Relaxed surfaces of Al2Ga4P4S3 (Pmn21)

Miller indices refer to the conventional cell with roughly a = 3.8 Å, b = 26.5 Å, c = 5.4 Å. A slab's termination, or an adsorbate's site, needn't be the most stable one. Unless it was free, the lattice is the bulk crystal's, which may come from another functional.

A (010) slab (4 Al, 8 Ga, 8 P and 6 S atoms), relaxed in r2SCAN:
26
Lattice="3.7949 0 0 0 5.439 0 0 0 38.8254" pbc="T T F"
S 0 1.64 6.456
Al 1.897 2.406 7.317
S 1.897 3.946 8.867
Al 1.897 2.744 10.68
S 0 1.394 10.773
P 1.897 4.139 12.608
Ga 0 0.067 12.68
P 0 1.442 14.586
Ga 1.897 2.82 14.567
Ga 0 0.095 16.518
P 1.897 4.159 16.508
Ga 1.897 2.814 18.442
P 0 1.44 18.45
Ga 0 0.094 20.384
P 1.897 4.16 20.375
P 0 1.439 22.318
Ga 1.897 2.815 22.307
P 1.897 4.161 24.239
Ga 0 0.101 24.258
Ga 1.897 2.786 26.146
P 0 1.419 26.217
Al 0 0.025 28.145
S 1.897 4.113 28.052
S 0 1.226 29.959
Al 0 5.125 31.509
S 1.897 4.36 32.369

A (100) slab (12 Al, 24 Ga, 24 P and 18 S atoms), relaxed in r2SCAN with the first 26 atoms held:
78
Lattice="5.439 0 0 0 26.5772 0 0 0 23.4271" pbc="T T F"
S 1.441 0.846 10.765
S 1.371 4.643 10.765
Ga 0.043 6.554 10.765
P 1.42 8.46 10.765
Ga 0.073 10.393 10.765
P 1.418 12.326 10.765
Ga 0.072 14.26 10.765
P 1.417 16.195 10.765
Ga 0.08 18.137 10.765
P 1.394 20.098 10.765
Al 5.43 22.026 10.765
S 1.282 23.787 10.765
Al 0.055 25.587 10.765
Al 2.774 0.99 12.662
S 4.001 2.79 12.662
Al 2.71 4.551 12.662
P 4.114 6.479 12.662
Ga 2.8 8.441 12.662
P 4.137 10.383 12.662
Ga 2.792 12.317 12.662
P 4.137 14.252 12.662
Ga 2.793 16.185 12.662
P 4.139 18.117 12.662
Ga 2.762 20.023 12.662
S 4.091 21.934 12.662
S 4.16 25.731 12.662
S 0.604 23.666 6.237
P 1.572 8.514 6.727
P 1.558 12.342 6.721
P 1.561 16.179 6.715
P 1.534 20.051 6.76
S 1.538 0.564 7.01
S 1.407 4.715 6.999
Ga 0.429 10.418 7.33
Ga 0.42 14.256 7.318
Ga 0.425 18.087 7.32
Ga 0.436 6.636 7.399
Al 0.216 21.847 7.351
Al 0.323 25.438 7.479
Al 2.719 0.983 8.837
S 3.992 2.746 8.846
Al 2.681 4.511 8.798
Ga 2.775 8.443 8.781
P 4.116 10.394 8.849
Ga 2.751 12.32 8.776
P 4.115 14.253 8.843
Ga 2.746 16.174 8.78
P 4.117 18.103 8.842
Ga 2.706 19.985 8.81
P 4.087 6.485 8.866
S 4.045 21.949 8.915
S 4.098 25.608 8.983
S 1.378 0.969 14.444
S 1.325 4.628 14.513
Ga 5.426 6.592 14.617
P 1.397 8.475 14.585
Ga 0.027 10.403 14.647
P 1.395 12.324 14.585
P 1.397 16.184 14.578
Ga 0.056 18.134 14.646
P 1.368 20.093 14.562
Al 5.401 22.066 14.629
S 1.272 23.831 14.581
Al 0 25.594 14.59
Ga 0.032 14.257 14.651
Al 3.043 1.139 15.948
Ga 3.156 19.941 16.028
Al 2.936 4.73 16.076
Ga 3.144 8.49 16.107
Ga 3.14 12.321 16.109
Ga 3.149 16.16 16.098
S 4.126 21.862 16.428
S 4.258 26.013 16.417
P 4.254 6.526 16.667
P 4.281 10.398 16.712
P 4.278 14.236 16.706
P 4.292 18.063 16.701
S 3.323 2.911 17.19

A (110) slab (12 Al, 24 Ga, 24 P and 18 S atoms), relaxed in r2SCAN with the first 32 atoms held:
78
Lattice="5.439 0 0 0 26.8468 0 0 0 25.776" pbc="T T F"
S 1.371 4.596 10.727
P 4.139 18.203 10.753
Ga 0.043 6.489 10.997
Ga 2.762 20.09 11.022
P 1.42 8.375 11.266
S 4.091 21.982 11.293
Ga 0.073 10.288 11.539
P 1.418 12.202 11.813
S 4.16 25.741 11.829
Al 2.774 0.712 12.089
Ga 0.072 14.117 12.086
S 4.001 2.494 12.343
P 1.417 16.032 12.36
Al 2.71 4.237 12.592
Ga 0.08 17.955 12.634
P 4.114 6.146 12.865
P 1.394 19.896 12.911
Ga 2.8 8.088 13.142
Al 5.43 21.805 13.184
P 4.137 10.01 13.416
S 1.282 23.548 13.433
Ga 2.792 11.925 13.69
Al 0.055 25.33 13.687
S 1.441 0.301 13.947
P 4.137 13.84 13.963
Ga 2.793 15.754 14.237
S 1.371 4.06 14.484
P 4.139 17.667 14.51
Ga 0.043 5.952 14.754
Ga 2.762 19.553 14.779
P 1.42 7.839 15.023
S 4.091 21.446 15.049
S 1.357 5.253 6.999
P 1.565 9.036 7.275
Ga 0.401 7.104 7.666
P 1.561 12.813 7.815
Ga 0.424 10.834 8.145
S 4.181 26.281 8.153
S 3.913 3.082 8.284
P 1.569 16.606 8.36
Ga 0.427 14.623 8.683
Al 3.126 1.182 8.848
Al 2.626 4.817 8.753
P 1.606 20.397 8.969
P 4.073 6.719 9.11
Ga 0.453 18.415 9.244
Ga 2.762 8.668 9.303
S 1.267 24.056 9.463
P 4.115 10.578 9.645
Ga 2.751 12.496 9.847
Al 0.379 22.136 9.84
Al 0 25.819 9.897
P 4.118 14.396 10.186
S 1.396 0.86 10.28
Ga 2.756 16.311 10.4
Ga 0.037 9.731 15.376
S 4.116 25.182 15.496
P 1.398 11.647 15.59
Al 2.72 0.223 15.879
Al 3.099 3.907 15.936
Ga 0.031 13.546 15.929
P 1.395 15.464 16.131
S 3.986 1.986 16.313
Ga 3.172 7.627 16.532
Ga 0.043 17.375 16.473
P 1.354 19.323 16.666
P 4.325 5.645 16.807
Al 0.406 24.86 16.928
Al 5.346 21.225 17.023
Ga 3.147 11.419 17.093
P 4.289 9.436 17.416
S 1.194 22.96 17.492
Ga 3.144 15.208 17.631
S 1.461 26.608 17.623
P 4.281 13.229 17.961
Ga 3.121 18.938 18.11
P 4.285 17.006 18.501
S 4.077 20.789 18.777

A (172) slab (24 Al, 48 Ga, 48 P and 36 S atoms), relaxed in r2SCAN with the first 52 atoms held:
156
Lattice="9.3373 0 0 2.9174 30.7534 0 0 0 23.7049" pbc="T T F"
S 6.79 9.116 10.811
Al 6.039 11.166 10.791
P 9.941 13.371 10.836
S 6.832 2.626 10.869
Al 6.117 4.683 10.913
S 0.672 6.815 10.9
S 3.716 11.237 10.851
Ga 2.942 13.432 10.88
P 6.829 15.628 10.896
Ga 9.175 15.603 10.9
P 3.701 17.847 10.906
Ga 6.045 17.849 10.922
Ga 2.918 20.069 10.935
P 9.912 20.082 10.929
P 6.786 22.302 10.943
S 0.673 0.432 10.955
Al 2.996 0.519 10.987
S 3.799 4.797 11.004
Al 2.991 6.951 10.954
Ga 9.129 22.304 10.957
P 3.659 24.538 10.965
Ga 6.003 24.523 10.971
Ga 2.881 26.763 11.003
P 9.872 26.754 10.979
P 6.731 29.033 11.002
Ga 9.07 28.964 10.97
S 3.706 8.004 12.721
Al 2.954 10.054 12.701
P 6.856 12.258 12.747
S 3.747 1.513 12.779
Al 3.033 3.571 12.823
S 6.925 5.703 12.81
S 9.969 10.125 12.762
Ga 9.195 12.32 12.79
P 3.744 14.516 12.806
Ga 6.091 14.491 12.81
Ga 2.96 16.737 12.832
P 9.954 16.734 12.816
P 6.828 18.969 12.839
Ga 9.171 18.956 12.845
S 0.714 3.685 12.914
Al 9.244 5.838 12.864
P 3.701 21.19 12.853
Ga 6.044 21.191 12.867
Ga 2.918 23.41 12.881
P 9.912 23.426 12.875
P 6.787 25.642 12.889
Ga 9.133 25.651 12.913
P 3.646 27.92 12.913
Ga 5.985 27.852 12.881
S 9.843 30.073 12.865
Al 12.166 30.161 12.897
S 3.836 12.215 5.753
S 3.811 5.307 6.202
P 6.651 15.541 6.817
P 3.583 17.775 6.854
P 9.815 20.007 6.868
P 6.7 22.232 6.885
P 3.578 24.44 6.897
P 9.798 26.687 6.925
P 6.697 28.872 6.937
P 0.611 0.379 6.999
S 6.856 2.478 7.112
S 6.729 8.941 7.119
Al 2.76 13.299 7.088
S 9.756 13.526 7.06
S 9.822 7.012 7.307
Al 2.798 6.621 7.363
Ga 8.803 15.55 7.511
Ga 5.793 17.6 7.457
Ga 2.693 19.816 7.477
Ga 8.917 22.048 7.486
Ga 5.794 24.27 7.504
Ga 2.677 26.475 7.522
Ga 2.813 0.117 7.555
Ga 8.912 28.727 7.573
Al 8.959 2.376 7.702
Al 8.77 8.96 7.807
S 10.13 10.39 8.669
S 0.781 3.79 8.874
S 6.762 12.328 8.917
Al 9.056 12.293 8.895
P 3.669 14.493 8.929
Ga 6.023 14.555 8.898
Ga 2.98 16.753 8.911
Ga 9.157 19.038 8.927
Ga 6.036 21.238 8.934
Al 6.081 1.682 9.022
S 3.659 7.955 9.032
Al 5.999 8.072 9.014
P 9.96 16.817 9.017
P 6.809 19.005 8.996
P 3.689 21.23 9.018
Ga 2.919 23.464 8.957
P 9.907 23.456 9.036
Ga 9.131 25.685 8.968
Ga 6.011 27.914 8.999
Ga 12.181 30.089 8.968
S 3.737 1.575 9.067
Al 9.108 5.717 9.053
S 6.818 5.883 9.122
P 6.782 25.681 9.056
P 3.658 27.884 9.074
P 9.836 30.177 9.128
S 6.886 9.07 14.553
P 3.759 11.193 14.614
S 0.642 0.361 14.724
S 3.9 4.625 14.667
S 9.915 6.877 14.666
Al 9.237 8.958 14.684
P 9.983 13.422 14.724
P 6.859 15.636 14.737
Al 9.481 2.484 14.809
S 7.121 2.657 14.792
Al 6.22 4.75 14.761
Ga 6.103 11.265 14.76
Ga 2.995 13.422 14.781
Ga 9.207 15.648 14.812
P 3.737 17.859 14.763
Ga 6.086 17.865 14.823
Ga 2.967 20.091 14.844
P 9.955 20.08 14.774
P 6.837 22.303 14.797
P 3.713 24.535 14.803
S 6.81 28.962 14.789
Al 9.131 28.998 14.782
Ga 9.188 22.313 14.859
Ga 6.062 24.528 14.883
Ga 2.972 26.782 14.863
P 9.956 26.787 14.851
Al 5.801 7.83 16.062
Al 6.054 1.322 16.225
Al 3.076 3.242 16.24
Ga 2.762 9.891 16.23
Ga 8.991 11.96 16.224
Al 5.914 27.45 16.23
Ga 5.872 14.205 16.266
Ga 2.75 16.414 16.282
Ga 8.97 18.641 16.3
Ga 5.852 20.858 16.318
Ga 2.75 23.084 16.326
Ga 8.994 25.296 16.338
S 6.661 5.907 16.567
S 9.7 30.089 16.617
S 0.977 3.409 16.651
S 3.828 27.793 16.695
P 9.871 9.906 16.774
P 6.772 12.154 16.841
P 3.65 14.364 16.862
P 9.869 16.596 16.886
P 6.751 18.812 16.9
P 3.636 21.037 16.919
P 9.874 23.254 16.932
P 6.791 25.467 16.949
S 4.021 8.353 17.197
S 4.408 2.039 17.446
